Relaxed structures from a DFT study of an adlayer of atomic H on Ni(111)

They can include metastable forms and reference structures, such as a clean host or a free molecule. Learned potentials proposed many of the starting structures, and made any amorphous part.

A slab (HNi64, net moment 39.2 μB), relaxed in rev-vdW-DF2 with the first 32 atoms held:
65
Lattice="9.8909 0 0 -4.9455 8.5658 0 0 0 20" pbc="T T F"
Ni 0 0 6
Ni 2.473 0 6
Ni 4.946 0 6
Ni 7.418 0 6
Ni -1.236 2.141 6
Ni 1.236 2.141 6
Ni 3.709 2.141 6
Ni 6.182 2.141 6
Ni -2.473 4.283 6
Ni 0 4.283 6
Ni 2.473 4.283 6
Ni 4.946 4.283 6
Ni -3.709 6.424 6
Ni -1.236 6.424 6
Ni 1.236 6.424 6
Ni 3.709 6.424 6
Ni 0 1.428 8.019
Ni 2.473 1.428 8.019
Ni 4.946 1.428 8.019
Ni 7.418 1.428 8.019
Ni -1.236 3.569 8.019
Ni 1.236 3.569 8.019
Ni 3.709 3.569 8.019
Ni 6.182 3.569 8.019
Ni -2.473 5.71 8.019
Ni 0 5.71 8.019
Ni 2.473 5.71 8.019
Ni 4.946 5.71 8.019
Ni -3.709 7.852 8.019
Ni -1.236 7.852 8.019
Ni 1.236 7.852 8.019
Ni 3.709 7.852 8.019
Ni 1.241 0.719 10.038
Ni 3.712 0.711 10.029
Ni 6.186 0.712 10.03
Ni 8.66 0.712 10.03
Ni 0.004 2.853 10.032
Ni 2.477 2.853 10.032
Ni 4.949 2.854 10.029
Ni 7.423 2.854 10.029
Ni -1.227 4.991 10.037
Ni 1.24 4.994 10.032
Ni 3.707 4.991 10.038
Ni 6.186 4.995 10.03
Ni -2.469 7.136 10.03
Ni 0.003 7.135 10.029
Ni 2.477 7.135 10.03
Ni 4.949 7.136 10.03
Ni 3.727 2.131 12.023
Ni 6.187 2.139 12.027
Ni 8.647 2.132 12.024
Ni -2.471 4.281 12.026
Ni 4.952 4.281 12.026
Ni -3.705 6.422 12.028
Ni -1.234 6.424 12.026
Ni 1.241 6.436 12.024
Ni 3.715 6.424 12.026
Ni -4.942 8.561 12.026
Ni -2.467 8.561 12.026
Ni 0.005 8.563 12.027
Ni 2.478 8.563 12.027
Ni 1.241 2.126 12.059
Ni -0.007 4.287 12.056
Ni 2.489 4.287 12.06
H 1.242 3.566 12.969

A slab (HNi64, net moment 39.3 μB), relaxed in rev-vdW-DF2 with the first 32 atoms held:
65
Lattice="9.8909 0 0 -4.9455 8.5658 0 0 0 20" pbc="T T F"
Ni 0 0 6
Ni 2.473 0 6
Ni 4.946 0 6
Ni 7.418 0 6
Ni -1.236 2.141 6
Ni 1.236 2.141 6
Ni 3.709 2.141 6
Ni 6.182 2.141 6
Ni -2.473 4.283 6
Ni 0 4.283 6
Ni 2.473 4.283 6
Ni 4.946 4.283 6
Ni -3.709 6.424 6
Ni -1.236 6.424 6
Ni 1.236 6.424 6
Ni 3.709 6.424 6
Ni 0 1.428 8.019
Ni 2.473 1.428 8.019
Ni 4.946 1.428 8.019
Ni 7.418 1.428 8.019
Ni -1.236 3.569 8.019
Ni 1.236 3.569 8.019
Ni 3.709 3.569 8.019
Ni 6.182 3.569 8.019
Ni -2.473 5.71 8.019
Ni 0 5.71 8.019
Ni 2.473 5.71 8.019
Ni 4.946 5.71 8.019
Ni -3.709 7.852 8.019
Ni -1.236 7.852 8.019
Ni 1.236 7.852 8.019
Ni 3.709 7.852 8.019
Ni 1.243 0.709 10.035
Ni 3.713 0.712 10.028
Ni 6.183 0.709 10.035
Ni 8.659 0.712 10.031
Ni 0.006 2.852 10.03
Ni 2.48 2.851 10.034
Ni 4.947 2.851 10.035
Ni 7.42 2.852 10.031
Ni -1.233 4.997 10.031
Ni 1.24 4.994 10.031
Ni 3.713 4.994 10.031
Ni 6.186 4.994 10.032
Ni -2.468 7.14 10.035
Ni 0.005 7.139 10.035
Ni 2.477 7.136 10.03
Ni 4.95 7.136 10.031
Ni -1.232 2.139 12.029
Ni 1.226 2.148 12.025
Ni 6.2 2.147 12.026
Ni -2.469 4.281 12.029
Ni 0.005 4.281 12.029
Ni 2.478 4.282 12.026
Ni 4.949 4.281 12.026
Ni -3.706 6.423 12.026
Ni -1.231 6.406 12.026
Ni 1.243 6.423 12.026
Ni 3.714 6.421 12.03
Ni -4.941 8.562 12.026
Ni 2.478 8.561 12.026
Ni 3.714 2.145 12.062
Ni -2.473 8.559 12.062
Ni 0.01 8.56 12.061
H 3.712 0.712 12.984

A slab (H4Ni64, net moment 37.4 μB), relaxed in rev-vdW-DF2 with the first 32 atoms held:
68
Lattice="9.8909 0 0 -4.9455 8.5658 0 0 0 20" pbc="T T F"
Ni 0 0 6
Ni 2.473 0 6
Ni 4.946 0 6
Ni 7.418 0 6
Ni -1.236 2.141 6
Ni 1.236 2.141 6
Ni 3.709 2.141 6
Ni 6.182 2.141 6
Ni -2.473 4.283 6
Ni 0 4.283 6
Ni 2.473 4.283 6
Ni 4.946 4.283 6
Ni -3.709 6.424 6
Ni -1.236 6.424 6
Ni 1.236 6.424 6
Ni 3.709 6.424 6
Ni 0 1.428 8.019
Ni 2.473 1.428 8.019
Ni 4.946 1.428 8.019
Ni 7.418 1.428 8.019
Ni -1.236 3.569 8.019
Ni 1.236 3.569 8.019
Ni 3.709 3.569 8.019
Ni 6.182 3.569 8.019
Ni -2.473 5.71 8.019
Ni 0 5.71 8.019
Ni 2.473 5.71 8.019
Ni 4.946 5.71 8.019
Ni -3.709 7.852 8.019
Ni -1.236 7.852 8.019
Ni 1.236 7.852 8.019
Ni 3.709 7.852 8.019
Ni 1.241 0.711 10.047
Ni 3.715 0.71 10.027
Ni 6.186 0.711 10.047
Ni 8.66 0.71 10.027
Ni 0.006 2.852 10.027
Ni 2.477 2.853 10.028
Ni 4.951 2.852 10.027
Ni 7.423 2.853 10.028
Ni -1.232 4.994 10.047
Ni 1.242 4.993 10.027
Ni 3.713 4.994 10.047
Ni 6.187 4.993 10.027
Ni -2.467 7.135 10.027
Ni 0.005 7.135 10.028
Ni 2.478 7.135 10.027
Ni 4.95 7.135 10.028
Ni -1.229 2.137 12.015
Ni 3.717 2.137 12.016
Ni -3.701 6.42 12.016
Ni 1.244 6.42 12.016
Ni 0.016 0.001 12.053
Ni 2.472 0 12.05
Ni 4.962 0.002 12.053
Ni 7.417 0.001 12.05
Ni 1.243 2.126 12.053
Ni 6.189 2.127 12.053
Ni -2.456 4.284 12.053
Ni -0.001 4.284 12.05
Ni 2.489 4.284 12.053
Ni 4.944 4.284 12.05
Ni -1.23 6.41 12.053
Ni 3.716 6.409 12.053
H 1.245 3.564 12.96
H 6.19 3.564 12.961
H -1.229 7.847 12.961
H 3.719 7.847 12.96

A slab (H4Ni64, net moment 37.8 μB), relaxed in rev-vdW-DF2 with the first 32 atoms held:
68
Lattice="9.8909 0 0 -4.9455 8.5658 0 0 0 20" pbc="T T F"
Ni 0 0 6
Ni 2.473 0 6
Ni 4.946 0 6
Ni 7.418 0 6
Ni -1.236 2.141 6
Ni 1.236 2.141 6
Ni 3.709 2.141 6
Ni 6.182 2.141 6
Ni -2.473 4.283 6
Ni 0 4.283 6
Ni 2.473 4.283 6
Ni 4.946 4.283 6
Ni -3.709 6.424 6
Ni -1.236 6.424 6
Ni 1.236 6.424 6
Ni 3.709 6.424 6
Ni 0 1.428 8.019
Ni 2.473 1.428 8.019
Ni 4.946 1.428 8.019
Ni 7.418 1.428 8.019
Ni -1.236 3.569 8.019
Ni 1.236 3.569 8.019
Ni 3.709 3.569 8.019
Ni 6.182 3.569 8.019
Ni -2.473 5.71 8.019
Ni 0 5.71 8.019
Ni 2.473 5.71 8.019
Ni 4.946 5.71 8.019
Ni -3.709 7.852 8.019
Ni -1.236 7.852 8.019
Ni 1.236 7.852 8.019
Ni 3.709 7.852 8.019
Ni 1.235 0.715 10.041
Ni 3.713 0.714 10.025
Ni 6.19 0.715 10.04
Ni 8.659 0.71 10.027
Ni 0.006 2.853 10.027
Ni 2.477 2.858 10.033
Ni 4.95 2.858 10.032
Ni 7.422 2.853 10.026
Ni -1.233 4.989 10.04
Ni 1.244 4.993 10.032
Ni 3.713 4.995 10.047
Ni 6.182 4.992 10.032
Ni -2.471 7.135 10.025
Ni 0.005 7.135 10.025
Ni 2.479 7.133 10.032
Ni 4.945 7.133 10.033
Ni 7.415 0.002 12.048
Ni -1.229 2.137 12.016
Ni 3.716 2.108 12.017
Ni 6.189 2.127 12.05
Ni -2.456 4.284 12.05
Ni -0.003 4.284 12.048
Ni -3.677 6.435 12.017
Ni -1.232 6.424 12.023
Ni 1.214 6.437 12.016
Ni -2.464 8.561 12.023
Ni 0.003 8.562 12.023
Ni 0.016 0.002 12.051
Ni 1.243 2.126 12.051
Ni 2.482 4.283 12.091
Ni 4.948 4.281 12.091
Ni 3.714 6.416 12.091
H 1.234 3.56 12.972
H 6.2 3.559 12.971
H 3.712 4.995 13.018
H 3.715 7.858 12.972

A slab (H4Ni64, net moment 38 μB), relaxed in rev-vdW-DF2 with the first 32 atoms held:
68
Lattice="9.8909 0 0 -4.9455 8.5658 0 0 0 20" pbc="T T F"
Ni 0 0 6
Ni 2.473 0 6
Ni 4.946 0 6
Ni 7.418 0 6
Ni -1.236 2.141 6
Ni 1.236 2.141 6
Ni 3.709 2.141 6
Ni 6.182 2.141 6
Ni -2.473 4.283 6
Ni 0 4.283 6
Ni 2.473 4.283 6
Ni 4.946 4.283 6
Ni -3.709 6.424 6
Ni -1.236 6.424 6
Ni 1.236 6.424 6
Ni 3.709 6.424 6
Ni 0 1.428 8.019
Ni 2.473 1.428 8.019
Ni 4.946 1.428 8.019
Ni 7.418 1.428 8.019
Ni -1.236 3.569 8.019
Ni 1.236 3.569 8.019
Ni 3.709 3.569 8.019
Ni 6.182 3.569 8.019
Ni -2.473 5.71 8.019
Ni 0 5.71 8.019
Ni 2.473 5.71 8.019
Ni 4.946 5.71 8.019
Ni -3.709 7.852 8.019
Ni -1.236 7.852 8.019
Ni 1.236 7.852 8.019
Ni 3.709 7.852 8.019
Ni 1.235 0.708 10.034
Ni 3.717 0.713 10.03
Ni 6.191 0.715 10.039
Ni 8.655 0.708 10.032
Ni 7.418 2.849 10.032
Ni 0.003 2.852 10.025
Ni 2.479 2.858 10.03
Ni 4.952 2.855 10.036
Ni -1.238 4.991 10.034
Ni 1.244 4.996 10.03
Ni 3.718 4.997 10.039
Ni 6.182 4.99 10.032
Ni -2.47 7.135 10.025
Ni 0.006 7.141 10.03
Ni 2.48 7.138 10.036
Ni 4.945 7.132 10.032
Ni 1.241 2.14 12.022
Ni 3.687 2.124 12.016
Ni -1.204 2.151 12.017
Ni 0.007 4.277 12.022
Ni -3.676 6.433 12.017
Ni -1.231 6.423 12.022
Ni 1.214 6.407 12.016
Ni -2.466 8.56 12.021
Ni 0.017 0 12.05
Ni 6.188 2.133 12.088
Ni -2.455 4.283 12.05
Ni 2.47 4.276 12.056
Ni 4.948 4.28 12.088
Ni 3.715 6.416 12.088
Ni -0.003 8.559 12.056
Ni 2.475 8.563 12.088
H 6.176 0.707 12.998
H 6.198 3.567 12.985
H 3.703 4.989 12.998
H 3.725 7.85 12.985

A slab (H4Ni64, net moment 37.5 μB), relaxed in rev-vdW-DF2 with the first 32 atoms held:
68
Lattice="9.8909 0 0 -4.9455 8.5658 0 0 0 20" pbc="T T F"
Ni 0 0 6
Ni 2.473 0 6
Ni 4.946 0 6
Ni 7.418 0 6
Ni -1.236 2.141 6
Ni 1.236 2.141 6
Ni 3.709 2.141 6
Ni 6.182 2.141 6
Ni -2.473 4.283 6
Ni 0 4.283 6
Ni 2.473 4.283 6
Ni 4.946 4.283 6
Ni -3.709 6.424 6
Ni -1.236 6.424 6
Ni 1.236 6.424 6
Ni 3.709 6.424 6
Ni 0 1.428 8.019
Ni 2.473 1.428 8.019
Ni 4.946 1.428 8.019
Ni 7.418 1.428 8.019
Ni -1.236 3.569 8.019
Ni 1.236 3.569 8.019
Ni 3.709 3.569 8.019
Ni 6.182 3.569 8.019
Ni -2.473 5.71 8.019
Ni 0 5.71 8.019
Ni 2.473 5.71 8.019
Ni 4.946 5.71 8.019
Ni -3.709 7.852 8.019
Ni -1.236 7.852 8.019
Ni 1.236 7.852 8.019
Ni 3.709 7.852 8.019
Ni 1.242 0.712 10.028
Ni 3.708 0.707 10.036
Ni 6.188 0.711 10.028
Ni 8.665 0.715 10.039
Ni 7.417 2.849 10.036
Ni 0.006 2.853 10.028
Ni 2.483 2.856 10.038
Ni 4.951 2.853 10.028
Ni -1.231 4.994 10.028
Ni 1.235 4.99 10.036
Ni 3.715 4.994 10.028
Ni 6.192 4.998 10.039
Ni -2.467 7.135 10.028
Ni 0.01 7.139 10.039
Ni 2.478 7.136 10.028
Ni 4.944 7.132 10.036
Ni 7.434 0.001 12.019
Ni 1.252 2.142 12.019
Ni 4.961 4.284 12.019
Ni -1.221 6.425 12.019
Ni 9.888 0.003 12.052
Ni 3.706 2.144 12.052
Ni 6.188 2.137 12.057
Ni 8.662 2.124 12.054
Ni 0.006 4.279 12.057
Ni 2.481 4.266 12.054
Ni 7.415 4.286 12.052
Ni 1.233 6.427 12.052
Ni 3.715 6.42 12.057
Ni 6.19 6.407 12.054
Ni 0.008 8.548 12.054
Ni -2.467 8.561 12.057
H 4.941 1.416 12.966
H -1.241 3.558 12.966
H 2.468 5.699 12.966
H -3.713 7.841 12.966

A slab (H6Ni64, net moment 36.7 μB), relaxed in rev-vdW-DF2 with the first 32 atoms held:
70
Lattice="9.8909 0 0 -4.9455 8.5658 0 0 0 20" pbc="T T F"
Ni 0 0 6
Ni 2.473 0 6
Ni 4.946 0 6
Ni 7.418 0 6
Ni -1.236 2.141 6
Ni 1.236 2.141 6
Ni 3.709 2.141 6
Ni 6.182 2.141 6
Ni -2.473 4.283 6
Ni 0 4.283 6
Ni 2.473 4.283 6
Ni 4.946 4.283 6
Ni -3.709 6.424 6
Ni -1.236 6.424 6
Ni 1.236 6.424 6
Ni 3.709 6.424 6
Ni 0 1.428 8.019
Ni 2.473 1.428 8.019
Ni 4.946 1.428 8.019
Ni 7.418 1.428 8.019
Ni -1.236 3.569 8.019
Ni 1.236 3.569 8.019
Ni 3.709 3.569 8.019
Ni 6.182 3.569 8.019
Ni -2.473 5.71 8.019
Ni 0 5.71 8.019
Ni 2.473 5.71 8.019
Ni 4.946 5.71 8.019
Ni -3.709 7.852 8.019
Ni -1.236 7.852 8.019
Ni 1.236 7.852 8.019
Ni 3.709 7.852 8.019
Ni 1.242 0.712 10.044
Ni 3.717 0.712 10.026
Ni 6.186 0.711 10.044
Ni 8.657 0.708 10.027
Ni 0.004 2.851 10.022
Ni 2.479 2.856 10.027
Ni 4.954 2.854 10.03
Ni 7.42 2.85 10.027
Ni -1.231 4.995 10.044
Ni 1.245 4.995 10.026
Ni 3.714 4.994 10.044
Ni 6.184 4.991 10.027
Ni -2.469 7.134 10.022
Ni 0.007 7.139 10.027
Ni 2.481 7.137 10.03
Ni 4.947 7.133 10.027
Ni -1.213 2.143 12.011
Ni 1.244 2.126 12.048
Ni 3.703 2.129 12.005
Ni -2.456 4.281 12.044
Ni 0 4.282 12.046
Ni -3.686 6.426 12.011
Ni -1.229 6.409 12.048
Ni 1.23 6.412 12.005
Ni -4.928 8.564 12.044
Ni -2.473 8.565 12.046
Ni 6.191 2.133 12.085
Ni 2.485 4.281 12.089
Ni 4.952 4.279 12.085
Ni 3.718 6.416 12.084
Ni 0.012 8.564 12.09
Ni 2.479 8.561 12.085
H 6.193 0.715 13.007
H 1.234 3.557 12.969
H 6.204 3.569 12.98
H 3.72 4.997 13.007
H -1.239 7.84 12.969
H 3.732 7.852 12.98

A slab (H6Ni64, net moment 36.8 μB), relaxed in rev-vdW-DF2 with the first 32 atoms held:
70
Lattice="9.8909 0 0 -4.9455 8.5658 0 0 0 20" pbc="T T F"
Ni 0 0 6
Ni 2.473 0 6
Ni 4.946 0 6
Ni 7.418 0 6
Ni -1.236 2.141 6
Ni 1.236 2.141 6
Ni 3.709 2.141 6
Ni 6.182 2.141 6
Ni -2.473 4.283 6
Ni 0 4.283 6
Ni 2.473 4.283 6
Ni 4.946 4.283 6
Ni -3.709 6.424 6
Ni -1.236 6.424 6
Ni 1.236 6.424 6
Ni 3.709 6.424 6
Ni 0 1.428 8.019
Ni 2.473 1.428 8.019
Ni 4.946 1.428 8.019
Ni 7.418 1.428 8.019
Ni -1.236 3.569 8.019
Ni 1.236 3.569 8.019
Ni 3.709 3.569 8.019
Ni 6.182 3.569 8.019
Ni -2.473 5.71 8.019
Ni 0 5.71 8.019
Ni 2.473 5.71 8.019
Ni 4.946 5.71 8.019
Ni -3.709 7.852 8.019
Ni -1.236 7.852 8.019
Ni 1.236 7.852 8.019
Ni 3.709 7.852 8.019
Ni 1.245 0.715 10.035
Ni 3.714 0.706 10.033
Ni 6.184 0.714 10.036
Ni 8.66 0.704 10.032
Ni 0.008 2.851 10.022
Ni 2.482 2.854 10.029
Ni 4.947 2.853 10.029
Ni 7.421 2.851 10.022
Ni -1.231 4.989 10.032
Ni 1.244 4.998 10.034
Ni 3.714 4.986 10.032
Ni 6.185 4.998 10.035
Ni -2.469 7.137 10.027
Ni 0.007 7.137 10.026
Ni 2.481 7.133 10.025
Ni 4.948 7.133 10.026
Ni 7.441 -0.001 12.04
Ni -1.227 2.124 12.014
Ni 1.23 2.145 12.042
Ni 3.719 2.116 12.039
Ni 6.206 2.145 12.042
Ni -2.451 4.282 12.044
Ni -0.002 4.282 12.043
Ni -3.688 6.427 12.043
Ni -1.227 6.393 12.01
Ni 1.233 6.428 12.041
Ni 3.719 6.413 12.044
Ni 4.943 8.564 12.039
Ni 2.487 4.279 12.08
Ni 4.95 4.279 12.08
Ni -2.459 8.562 12.086
Ni 0.005 8.562 12.086
H 3.715 0.715 13
H 1.232 3.574 12.968
H 6.208 3.574 12.969
H 3.715 4.998 12.993
H -3.711 7.856 12.97
H 1.26 7.856 12.969

A slab (H6Ni64, net moment 36.8 μB), relaxed in rev-vdW-DF2 with the first 32 atoms held:
70
Lattice="9.8909 0 0 -4.9455 8.5658 0 0 0 20" pbc="T T F"
Ni 0 0 6
Ni 2.473 0 6
Ni 4.946 0 6
Ni 7.418 0 6
Ni -1.236 2.141 6
Ni 1.236 2.141 6
Ni 3.709 2.141 6
Ni 6.182 2.141 6
Ni -2.473 4.283 6
Ni 0 4.283 6
Ni 2.473 4.283 6
Ni 4.946 4.283 6
Ni -3.709 6.424 6
Ni -1.236 6.424 6
Ni 1.236 6.424 6
Ni 3.709 6.424 6
Ni 0 1.428 8.019
Ni 2.473 1.428 8.019
Ni 4.946 1.428 8.019
Ni 7.418 1.428 8.019
Ni -1.236 3.569 8.019
Ni 1.236 3.569 8.019
Ni 3.709 3.569 8.019
Ni 6.182 3.569 8.019
Ni -2.473 5.71 8.019
Ni 0 5.71 8.019
Ni 2.473 5.71 8.019
Ni 4.946 5.71 8.019
Ni -3.709 7.852 8.019
Ni -1.236 7.852 8.019
Ni 1.236 7.852 8.019
Ni 3.709 7.852 8.019
Ni 1.232 0.715 10.038
Ni 3.71 0.711 10.029
Ni 6.187 0.715 10.038
Ni 8.654 0.707 10.032
Ni 0.002 2.85 10.028
Ni 2.472 2.854 10.033
Ni 4.947 2.856 10.033
Ni 7.416 2.85 10.027
Ni -1.236 4.988 10.038
Ni 1.24 4.994 10.029
Ni 3.709 4.994 10.045
Ni 6.178 4.994 10.028
Ni -2.474 7.138 10.026
Ni 0.002 7.139 10.025
Ni 2.477 7.136 10.033
Ni 4.942 7.138 10.033
Ni 3.709 2.124 12.005
Ni -1.236 2.152 12.006
Ni -2.463 4.284 12.046
Ni -0.009 4.284 12.046
Ni -3.681 6.42 12.012
Ni -1.236 6.426 12.016
Ni 1.209 6.419 12.011
Ni 1.237 2.134 12.089
Ni 6.182 2.134 12.089
Ni 2.476 4.282 12.087
Ni 4.943 4.282 12.086
Ni 3.709 6.418 12.082
Ni -4.943 8.562 12.087
Ni -2.463 8.557 12.052
Ni -0.008 8.557 12.052
Ni 2.471 8.562 12.085
H 1.245 0.7 12.993
H 6.171 0.699 12.992
H 1.225 3.575 12.983
H 6.189 3.574 12.984
H 3.707 5.001 13.006
H 3.708 7.841 12.996

A slab (H6Ni64, net moment 36.8 μB), relaxed in rev-vdW-DF2 with the first 32 atoms held:
70
Lattice="9.8909 0 0 -4.9455 8.5658 0 0 0 20" pbc="T T F"
Ni 0 0 6
Ni 2.473 0 6
Ni 4.946 0 6
Ni 7.418 0 6
Ni -1.236 2.141 6
Ni 1.236 2.141 6
Ni 3.709 2.141 6
Ni 6.182 2.141 6
Ni -2.473 4.283 6
Ni 0 4.283 6
Ni 2.473 4.283 6
Ni 4.946 4.283 6
Ni -3.709 6.424 6
Ni -1.236 6.424 6
Ni 1.236 6.424 6
Ni 3.709 6.424 6
Ni 0 1.428 8.019
Ni 2.473 1.428 8.019
Ni 4.946 1.428 8.019
Ni 7.418 1.428 8.019
Ni -1.236 3.569 8.019
Ni 1.236 3.569 8.019
Ni 3.709 3.569 8.019
Ni 6.182 3.569 8.019
Ni -2.473 5.71 8.019
Ni 0 5.71 8.019
Ni 2.473 5.71 8.019
Ni 4.946 5.71 8.019
Ni -3.709 7.852 8.019
Ni -1.236 7.852 8.019
Ni 1.236 7.852 8.019
Ni 3.709 7.852 8.019
Ni 1.242 0.713 10.04
Ni 3.715 0.705 10.034
Ni 6.188 0.714 10.04
Ni 8.66 0.705 10.034
Ni 0.003 2.849 10.026
Ni 2.479 2.849 10.027
Ni 4.949 2.849 10.026
Ni 7.424 2.849 10.027
Ni -1.232 4.989 10.031
Ni 1.242 4.999 10.031
Ni 3.714 4.988 10.031
Ni 6.188 4.999 10.031
Ni -2.466 7.138 10.026
Ni 0.006 7.138 10.026
Ni 2.479 7.138 10.026
Ni 4.952 7.138 10.026
Ni -1.228 2.131 12.045
Ni 3.717 2.131 12.045
Ni 1.243 2.154 12.042
Ni 6.189 2.154 12.042
Ni -2.451 4.287 12.044
Ni -0.003 4.285 12.043
Ni 2.494 4.287 12.044
Ni 4.942 4.285 12.043
Ni -3.698 6.421 12.043
Ni -1.225 6.394 12.009
Ni 1.247 6.42 12.043
Ni 3.72 6.394 12.009
Ni -4.94 8.56 12.082
Ni -2.458 8.559 12.082
Ni 0.006 8.56 12.082
Ni 2.488 8.559 12.082
H 3.716 0.712 12.991
H 8.661 0.713 12.991
H 1.247 3.588 12.958
H 6.192 3.588 12.958
H -3.698 7.843 12.982
H 1.248 7.843 12.982

A slab (H8Ni64, net moment 35.7 μB), relaxed in rev-vdW-DF2 with the first 32 atoms held:
72
Lattice="9.8909 0 0 -4.9455 8.5658 0 0 0 20" pbc="T T F"
Ni 0 0 6
Ni 2.473 0 6
Ni 4.946 0 6
Ni 7.418 0 6
Ni -1.236 2.141 6
Ni 1.236 2.141 6
Ni 3.709 2.141 6
Ni 6.182 2.141 6
Ni -2.473 4.283 6
Ni 0 4.283 6
Ni 2.473 4.283 6
Ni 4.946 4.283 6
Ni -3.709 6.424 6
Ni -1.236 6.424 6
Ni 1.236 6.424 6
Ni 3.709 6.424 6
Ni 0 1.428 8.019
Ni 2.473 1.428 8.019
Ni 4.946 1.428 8.019
Ni 7.418 1.428 8.019
Ni -1.236 3.569 8.019
Ni 1.236 3.569 8.019
Ni 3.709 3.569 8.019
Ni 6.182 3.569 8.019
Ni -2.473 5.71 8.019
Ni 0 5.71 8.019
Ni 2.473 5.71 8.019
Ni 4.946 5.71 8.019
Ni -3.709 7.852 8.019
Ni -1.236 7.852 8.019
Ni 1.236 7.852 8.019
Ni 3.709 7.852 8.019
Ni 1.241 0.711 10.04
Ni 3.715 0.708 10.024
Ni 6.189 0.71 10.035
Ni 8.66 0.707 10.025
Ni 0.006 2.85 10.022
Ni 2.476 2.853 10.027
Ni 4.953 2.853 10.024
Ni 7.422 2.855 10.028
Ni -1.233 4.995 10.047
Ni 1.244 4.994 10.022
Ni 3.714 4.994 10.04
Ni 6.184 4.994 10.025
Ni -2.469 7.138 10.025
Ni 0.001 7.135 10.028
Ni 2.482 7.136 10.025
Ni 4.952 7.134 10.033
Ni -1.223 2.148 12
Ni 3.719 2.136 11.995
Ni 0.013 4.275 12.039
Ni -3.694 6.415 12.028
Ni 1.237 6.409 12
Ni 2.484 0.013 12.076
Ni 1.244 2.133 12.082
Ni 6.193 2.124 12.071
Ni -2.458 4.264 12.077
Ni 2.484 4.28 12.083
Ni 4.94 4.266 12.076
Ni -1.213 6.421 12.077
Ni 3.72 6.415 12.074
Ni -4.932 8.56 12.074
Ni 0.02 8.564 12.071
Ni 2.486 8.558 12.076
H 1.237 0.71 13
H 6.197 0.705 12.996
H 6.191 3.534 12.975
H 1.24 3.567 12.984
H 3.713 4.998 13
H -2.43 5.685 12.958
H 3.726 7.842 12.988
H -1.201 7.862 12.975

A slab (H8Ni64, net moment 36 μB), relaxed in rev-vdW-DF2 with the first 32 atoms held:
72
Lattice="9.8909 0 0 -4.9455 8.5658 0 0 0 20" pbc="T T F"
Ni 0 0 6
Ni 2.473 0 6
Ni 4.946 0 6
Ni 7.418 0 6
Ni -1.236 2.141 6
Ni 1.236 2.141 6
Ni 3.709 2.141 6
Ni 6.182 2.141 6
Ni -2.473 4.283 6
Ni 0 4.283 6
Ni 2.473 4.283 6
Ni 4.946 4.283 6
Ni -3.709 6.424 6
Ni -1.236 6.424 6
Ni 1.236 6.424 6
Ni 3.709 6.424 6
Ni 0 1.428 8.019
Ni 2.473 1.428 8.019
Ni 4.946 1.428 8.019
Ni 7.418 1.428 8.019
Ni -1.236 3.569 8.019
Ni 1.236 3.569 8.019
Ni 3.709 3.569 8.019
Ni 6.182 3.569 8.019
Ni -2.473 5.71 8.019
Ni 0 5.71 8.019
Ni 2.473 5.71 8.019
Ni 4.946 5.71 8.019
Ni -3.709 7.852 8.019
Ni -1.236 7.852 8.019
Ni 1.236 7.852 8.019
Ni 3.709 7.852 8.019
Ni 1.243 0.712 10.034
Ni 3.715 0.705 10.028
Ni 6.188 0.712 10.034
Ni 8.661 0.706 10.028
Ni 0.005 2.852 10.024
Ni 2.48 2.852 10.024
Ni 4.95 2.851 10.024
Ni 7.426 2.852 10.024
Ni -1.23 4.988 10.028
Ni 1.243 4.995 10.034
Ni 3.715 4.988 10.028
Ni 6.188 4.994 10.034
Ni -2.465 7.135 10.024
Ni 0.005 7.134 10.024
Ni 2.48 7.135 10.024
Ni 4.95 7.134 10.024
Ni 3.72 2.114 12.036
Ni 8.666 2.114 12.036
Ni 1.247 2.151 12.028
Ni 6.191 2.151 12.028
Ni -3.699 6.434 12.028
Ni -1.225 6.397 12.036
Ni 1.246 6.434 12.028
Ni 3.72 6.397 12.036
Ni -2.457 4.277 12.071
Ni 0.005 4.277 12.071
Ni 2.489 4.277 12.071
Ni 4.951 4.276 12.071
Ni -4.939 8.559 12.071
Ni -2.457 8.559 12.072
Ni 0.006 8.559 12.071
Ni 2.488 8.56 12.071
H 3.716 0.702 12.989
H 8.661 0.702 12.988
H 1.251 3.568 12.972
H 6.195 3.569 12.975
H -1.227 4.983 12.989
H 3.714 4.987 12.988
H -3.697 7.851 12.973
H 1.251 7.852 12.974

A slab (H8Ni64, net moment 35.5 μB), relaxed in rev-vdW-DF2 with the first 32 atoms held:
72
Lattice="9.8909 0 0 -4.9455 8.5658 0 0 0 20" pbc="T T F"
Ni 0 0 6
Ni 2.473 0 6
Ni 4.946 0 6
Ni 7.418 0 6
Ni -1.236 2.141 6
Ni 1.236 2.141 6
Ni 3.709 2.141 6
Ni 6.182 2.141 6
Ni -2.473 4.283 6
Ni 0 4.283 6
Ni 2.473 4.283 6
Ni 4.946 4.283 6
Ni -3.709 6.424 6
Ni -1.236 6.424 6
Ni 1.236 6.424 6
Ni 3.709 6.424 6
Ni 0 1.428 8.019
Ni 2.473 1.428 8.019
Ni 4.946 1.428 8.019
Ni 7.418 1.428 8.019
Ni -1.236 3.569 8.019
Ni 1.236 3.569 8.019
Ni 3.709 3.569 8.019
Ni 6.182 3.569 8.019
Ni -2.473 5.71 8.019
Ni 0 5.71 8.019
Ni 2.473 5.71 8.019
Ni 4.946 5.71 8.019
Ni -3.709 7.852 8.019
Ni -1.236 7.852 8.019
Ni 1.236 7.852 8.019
Ni 3.709 7.852 8.019
Ni 1.242 0.71 10.038
Ni 3.715 0.706 10.027
Ni 6.188 0.71 10.038
Ni 8.661 0.706 10.027
Ni 4.952 2.85 10.023
Ni 0.006 2.85 10.024
Ni 2.475 2.856 10.033
Ni 7.421 2.856 10.033
Ni -1.234 4.996 10.048
Ni 1.24 4.996 10.025
Ni 3.712 4.996 10.048
Ni 6.185 4.996 10.025
Ni -2.467 7.139 10.028
Ni 0.004 7.134 10.038
Ni 2.478 7.139 10.028
Ni 4.949 7.134 10.038
Ni -1.225 2.149 12.003
Ni 3.72 2.149 12.003
Ni -0.002 4.264 12.041
Ni 4.944 4.264 12.041
Ni 1.24 6.408 12.036
Ni 6.185 6.408 12.036
Ni 2.488 0.011 12.079
Ni 7.433 0.011 12.079
Ni 1.244 2.126 12.08
Ni 6.189 2.126 12.08
Ni -2.461 4.268 12.087
Ni 2.484 4.268 12.087
Ni -1.214 6.42 12.078
Ni 3.731 6.42 12.078
Ni -4.925 8.564 12.071
Ni 0.02 8.564 12.071
H 1.245 0.705 13.005
H 6.191 0.705 13.005
H 1.236 3.539 12.975
H 6.182 3.539 12.975
H -2.433 5.691 12.964
H 2.513 5.691 12.964
H -1.197 7.859 12.978
H 3.748 7.859 12.978
